Relaxed structures: Fm-3m CaO(100) on F-43m ZnSe(110)

6 cells of CaO(100) on 3 of ZnSe(110), with [011] along [1-1-2]; the film is strained by +2.0% and −3.8% in the plane and +0.6% along its normal. The learned potential PET-MAD placed the film on the substrate, for up to three pairs of terminations. DFT then relaxed up to 6 Å on each side of the interface, with the rest of the substrate held and the rest of the film rigid, and the same atoms of each slab alone.

The interface (48 Ca, 48 O, 30 Se and 30 Zn atoms), relaxed in r2SCAN+rVV10:
156
Lattice="3.9914 5.6447 0 -7.9828 5.6447 0 0 0 51.2" pbc="T T F"
Se -3.995 4.356 6.717
Se -0.003 4.356 6.717
Se -3.995 10.001 6.717
Zn -2 3.236 7.35
Zn 1.991 3.236 7.35
Zn -2 8.88 7.35
Zn -3.991 5.633 8.786
Zn 0.001 5.633 8.786
Zn -3.991 11.277 8.786
Se -5.988 7.052 8.887
Se -1.996 7.052 8.887
Se 1.995 7.052 8.887
Se -3.991 4.252 10.842
Se 0 4.252 10.842
Se -3.991 9.897 10.842
Zn -1.994 2.833 10.886
Zn 1.997 2.833 10.886
Zn -1.994 8.478 10.886
Zn 0 0 12.856
Se -1.996 1.411 12.856
Zn -3.991 5.645 12.856
Zn 0 5.645 12.856
Se -5.987 7.056 12.856
Se -1.996 7.056 12.856
Zn -1.996 2.822 14.851
Zn 1.996 2.822 14.851
Se -3.991 4.234 14.851
Se 0 4.234 14.851
Zn -1.996 8.467 14.851
Se -3.991 9.878 14.851
Zn 0 0 16.847
Se -1.996 1.411 16.847
Zn -3.991 5.645 16.847
Zn 0 5.645 16.847
Se -5.987 7.056 16.847
Se -1.996 7.056 16.847
Zn -1.996 2.822 18.843
Zn 1.996 2.822 18.843
Se -3.991 4.234 18.843
Se 0 4.234 18.843
Zn -1.996 8.467 18.843
Se -3.991 9.878 18.843
Zn -3.99 5.663 20.798
Zn -0.007 5.661 20.802
Se 2.014 7.03 20.802
Se -5.992 7.054 20.838
Se -2.003 7.084 20.849
Zn -3.983 11.24 20.913
Se -3.958 4.174 22.747
Zn -1.93 2.761 22.8
Se 0.037 4.205 22.779
Zn -2.052 8.545 22.833
Zn -5.93 8.431 22.859
Se -4.02 9.949 23.023
Zn -4.002 5.974 24.286
Zn 0.014 6.049 24.271
Se -2.013 7.148 24.833
Se -2.012 1.575 24.874
Se -5.982 7.091 24.877
Zn 3.919 5.68 25.201
O -4.177 10.956 27.12
Ca -3.863 8.564 27.591
Ca -0.543 2.136 27.672
Ca -3.206 3.907 27.71
Ca 1.424 4.878 27.696
Ca -5.814 5.834 27.692
Ca -1.2 6.774 27.741
O -0.857 4.419 27.76
O -3.553 6.256 27.797
O -1.543 9.145 27.811
O 1.774 2.57 27.867
O 1.12 7.205 27.894
O -0.531 2.025 30.081
O -3.188 3.95 30.114
Ca -0.87 4.412 30.106
O 1.494 4.889 30.096
O -5.9 5.814 30.092
Ca -3.536 6.292 30.105
O -1.219 6.751 30.128
Ca 1.123 7.236 30.13
Ca -6.185 8.178 30.106
O -3.864 8.679 30.067
Ca -1.538 9.112 30.098
Ca -4.195 10.991 30.168
Ca -0.538 2.059 32.509
Ca -3.199 3.94 32.509
O -0.871 4.411 32.509
Ca 1.458 4.881 32.509
Ca -5.86 5.822 32.509
O -3.531 6.292 32.509
Ca -1.203 6.763 32.509
O 1.125 7.233 32.509
O -6.192 8.174 32.509
Ca -3.864 8.644 32.509
O -1.536 9.115 32.509
O -4.197 10.996 32.509
O -0.538 2.059 34.919
O -3.199 3.94 34.919
Ca -0.871 4.411 34.919
O 1.458 4.881 34.919
O -5.86 5.822 34.919
Ca -3.531 6.292 34.919
O -1.203 6.763 34.919
Ca 1.125 7.233 34.919
Ca -6.192 8.174 34.919
O -3.864 8.644 34.919
Ca -1.536 9.115 34.919
Ca -4.197 10.996 34.919
Ca -0.538 2.059 37.33
Ca -3.199 3.94 37.33
O -0.871 4.411 37.33
Ca 1.458 4.881 37.33
Ca -5.86 5.822 37.33
O -3.531 6.292 37.33
Ca -1.203 6.763 37.33
O 1.125 7.233 37.33
O -6.192 8.174 37.33
Ca -3.864 8.644 37.33
O -1.536 9.115 37.33
O -4.197 10.996 37.33
O -0.538 2.059 39.74
O -3.199 3.94 39.74
Ca -0.871 4.411 39.74
O 1.458 4.881 39.74
O -5.86 5.822 39.74
Ca -3.531 6.292 39.74
O -1.203 6.763 39.74
Ca 1.125 7.233 39.74
Ca -6.192 8.174 39.74
O -3.864 8.644 39.74
Ca -1.536 9.115 39.74
Ca -4.197 10.996 39.74
Ca -0.537 2.059 42.139
Ca -3.198 3.94 42.139
O -0.871 4.411 42.127
Ca 1.459 4.881 42.139
Ca -5.859 5.822 42.139
O -3.532 6.293 42.127
Ca -1.202 6.763 42.139
O 1.125 7.233 42.127
O -6.193 8.174 42.127
Ca -3.863 8.644 42.139
O -1.536 9.115 42.127
O -4.197 10.996 42.127
O -0.538 2.057 44.481
O -3.199 3.939 44.481
Ca -0.87 4.41 44.516
O 1.458 4.879 44.481
O -5.86 5.82 44.481
Ca -3.531 6.291 44.516
O -1.203 6.761 44.481
Ca 1.126 7.232 44.516
Ca -6.192 8.173 44.516
O -3.864 8.643 44.481
Ca -1.535 9.114 44.516
Ca -4.196 10.995 44.516

The strained slab of Fm-3m CaO(100) alone (48 Ca and 48 O atoms), relaxed in r2SCAN+rVV10:
96
Lattice="3.9914 5.6447 0 -7.9828 5.6447 0 0 0 30.24" pbc="T T F"
Ca -0.528 2.062 6.74
Ca -3.19 3.943 6.74
Ca 1.468 4.884 6.74
Ca -5.851 5.824 6.74
Ca -1.194 6.765 6.74
Ca -3.855 8.646 6.74
O -0.862 4.413 6.762
O -3.523 6.295 6.762
O 1.134 7.235 6.762
O -6.183 8.176 6.762
O -1.527 9.117 6.762
O -4.188 10.999 6.762
O -0.529 2.062 9.1
O -3.19 3.943 9.1
Ca -0.861 4.413 9.11
O 1.467 4.884 9.1
O -5.851 5.824 9.1
Ca -3.522 6.295 9.11
O -1.194 6.765 9.1
Ca 1.134 7.236 9.11
Ca -6.183 8.177 9.11
O -3.855 8.647 9.1
Ca -1.527 9.117 9.11
Ca -4.187 10.999 9.11
Ca -0.529 2.062 11.506
Ca -3.19 3.943 11.506
O -0.861 4.414 11.506
Ca 1.467 4.884 11.506
Ca -5.851 5.825 11.506
O -3.522 6.295 11.506
Ca -1.194 6.766 11.506
O 1.134 7.236 11.506
O -6.183 8.177 11.506
Ca -3.855 8.647 11.506
O -1.527 9.117 11.506
O -4.188 10.999 11.506
O -0.529 2.062 13.916
O -3.19 3.943 13.916
Ca -0.861 4.414 13.916
O 1.467 4.884 13.916
O -5.851 5.825 13.916
Ca -3.522 6.295 13.916
O -1.194 6.766 13.916
Ca 1.134 7.236 13.916
Ca -6.183 8.177 13.916
O -3.855 8.647 13.916
Ca -1.527 9.117 13.916
Ca -4.188 10.999 13.916
Ca -0.529 2.062 16.326
Ca -3.19 3.943 16.326
O -0.861 4.414 16.326
Ca 1.467 4.884 16.326
Ca -5.851 5.825 16.326
O -3.522 6.295 16.326
Ca -1.194 6.766 16.326
O 1.134 7.236 16.326
O -6.183 8.177 16.326
Ca -3.855 8.647 16.326
O -1.527 9.117 16.326
O -4.188 10.999 16.326
O -0.529 2.062 18.737
O -3.19 3.943 18.737
Ca -0.861 4.414 18.737
O 1.467 4.884 18.737
O -5.851 5.825 18.737
Ca -3.522 6.295 18.737
O -1.194 6.766 18.737
Ca 1.134 7.236 18.737
Ca -6.183 8.177 18.737
O -3.855 8.647 18.737
Ca -1.527 9.117 18.737
Ca -4.188 10.999 18.737
Ca -0.528 2.062 21.136
Ca -3.189 3.943 21.136
O -0.862 4.414 21.124
Ca 1.468 4.884 21.136
Ca -5.85 5.825 21.136
O -3.523 6.295 21.124
Ca -1.193 6.766 21.136
O 1.134 7.236 21.124
O -6.184 8.177 21.124
Ca -3.854 8.647 21.136
O -1.527 9.118 21.124
O -4.188 10.999 21.124
O -0.529 2.06 23.478
O -3.19 3.942 23.478
Ca -0.861 4.413 23.513
O 1.467 4.882 23.478
O -5.851 5.823 23.478
Ca -3.522 6.294 23.513
O -1.194 6.764 23.478
Ca 1.135 7.235 23.513
Ca -6.183 8.176 23.513
O -3.855 8.645 23.478
Ca -1.526 9.117 23.513
Ca -4.187 10.998 23.513
